Relaxed surfaces of Cu2CsI4LaO (P2/m)

Miller indices refer to the conventional cell with roughly a = 11.6 Å, b = 5.8 Å, c = 35.6 Å, beta = 90.0°. A slab's termination, or an adsorbate's site, needn't be the most stable one. Unless it was free, the lattice is the bulk crystal's, which may come from another functional.

A (001) slab (8 Cs, 16 Cu, 32 I, 8 La and 8 O atoms), relaxed in PBEsol with the first 41 atoms held:
72
Lattice="5.6956 0 0 0 11.4108 0 0 0 48.3979" pbc="T T F"
I 0 1.431 14.434
I 2.848 4.254 14.439
I 0 7.127 14.429
I 2.848 10.01 14.442
I 0 3.981 17.624
I 2.848 7.132 17.589
I 0 10.279 17.606
Cs 2.848 1.425 17.718
Cu 1.541 5.436 19.107
Cu 4.155 5.436 19.107
Cu 1.542 8.838 19.101
Cu 4.153 8.838 19.101
I 0 7.139 20.549
I 2.848 3.976 20.81
I 2.848 10.305 20.797
Cs 0 1.453 21.792
Cs 2.848 7.137 23.112
I 0 9.675 24.08
I 0 4.599 24.153
I 2.848 1.41 24.313
Cu 1.32 3.072 25.785
Cu 4.376 3.072 25.785
Cu 1.333 11.111 25.771
Cu 4.363 11.111 25.771
I 0 1.387 27.3
I 2.848 4.528 27.303
Cs 0 7.286 27.317
I 2.848 9.707 27.305
I 2.848 1.457 30.491
Cs 0 3.877 30.479
I 2.848 6.636 30.494
I 0 9.777 30.497
Cu 1.333 0.053 32.026
Cu 4.363 0.053 32.026
Cu 1.32 8.091 32.012
Cu 4.376 8.091 32.012
I 2.848 9.753 33.483
I 0 6.564 33.644
I 0 1.488 33.716
Cs 2.848 4.027 34.684
Cs 0 9.711 36.005
I 2.848 1.426 8.193
I 0 4.283 8.193
I 2.848 7.132 8.197
I 0 9.98 8.194
La 0 1.426 10.089
La 2.848 4.283 10.094
La 0 7.132 10.104
La 2.848 9.98 10.096
O 1.421 -0.001 11.312
O 4.274 -0.001 11.312
O 1.422 2.854 11.31
O 4.274 2.854 11.31
O 1.426 5.706 11.32
O 4.269 5.706 11.32
O 1.426 8.558 11.322
O 4.27 8.558 11.322
La 2.848 1.427 12.515
La 0 4.284 12.539
La 2.848 7.132 12.548
La 0 9.979 12.542
I 2.848 0.869 36.991
I 2.848 7.178 36.978
I 0 4.024 37.271
Cu 1.545 2.317 38.712
Cu 4.15 2.317 38.712
Cu 1.545 5.735 38.704
Cu 4.151 5.735 38.704
Cs 2.848 9.738 39.943
I 0 0.847 40.189
I 2.848 4.03 40.218
I 0 7.219 40.169

A (001) slab (8 Cs, 16 Cu, 32 I, 8 La and 8 O atoms), relaxed in PBEsol:
72
Lattice="5.6956 0 0 0 11.4108 0 0 0 48.3825" pbc="T T F"
I 2.848 1.76 8.181
I 2.848 6.806 8.185
I 0 9.988 8.164
Cs 0 4.283 8.433
Cu 1.306 0.296 9.662
Cu 4.39 0.296 9.662
Cu 1.305 8.27 9.665
Cu 4.391 8.27 9.665
I 2.848 9.989 11.096
I 0 1.737 11.387
I 0 6.827 11.389
Cs 2.848 4.281 12.438
Cs 0 9.987 13.65
I 2.848 1.109 14.707
I 2.848 7.453 14.705
I 0 4.28 14.971
Cu 1.544 2.571 16.41
Cu 4.152 2.571 16.41
Cu 1.544 5.99 16.408
Cu 4.152 5.99 16.408
Cs 2.848 9.986 17.779
I 0 1.133 17.902
I 2.848 4.282 17.917
I 0 7.43 17.899
I 2.848 1.401 21.065
I 0 4.284 21.078
I 2.848 7.157 21.068
I 0 9.98 21.074
La 0 1.431 22.959
La 2.848 4.283 22.958
La 0 7.127 22.975
La 2.848 9.98 22.992
O 1.42 0 24.191
O 4.276 0 24.191
O 1.424 2.854 24.181
O 4.271 2.854 24.181
O 1.429 5.705 24.191
O 4.267 5.705 24.191
O 1.424 8.557 24.202
O 4.271 8.557 24.202
La 2.848 1.43 25.39
La 0 4.284 25.407
La 2.848 7.127 25.424
La 0 9.979 25.423
I 0 1.43 27.309
I 2.848 4.254 27.314
I 0 7.127 27.304
I 2.848 10.01 27.318
I 0 3.981 30.483
I 2.848 7.129 30.466
I 0 10.278 30.48
Cs 2.848 1.425 30.603
Cu 1.544 5.42 31.975
Cu 4.152 5.42 31.975
Cu 1.544 8.84 31.973
Cu 4.152 8.84 31.973
I 0 7.131 33.412
I 2.848 3.958 33.677
I 2.848 10.302 33.675
Cs 0 1.424 34.733
Cs 2.848 7.13 35.944
I 0 4.583 36.993
I 0 9.674 36.995
I 2.848 1.422 37.287
Cu 1.305 3.141 38.718
Cu 4.391 3.141 38.718
Cu 1.306 11.115 38.72
Cu 4.39 11.115 38.72
Cs 0 7.128 39.949
I 0 1.423 40.218
I 2.848 4.605 40.198
I 2.848 9.651 40.202
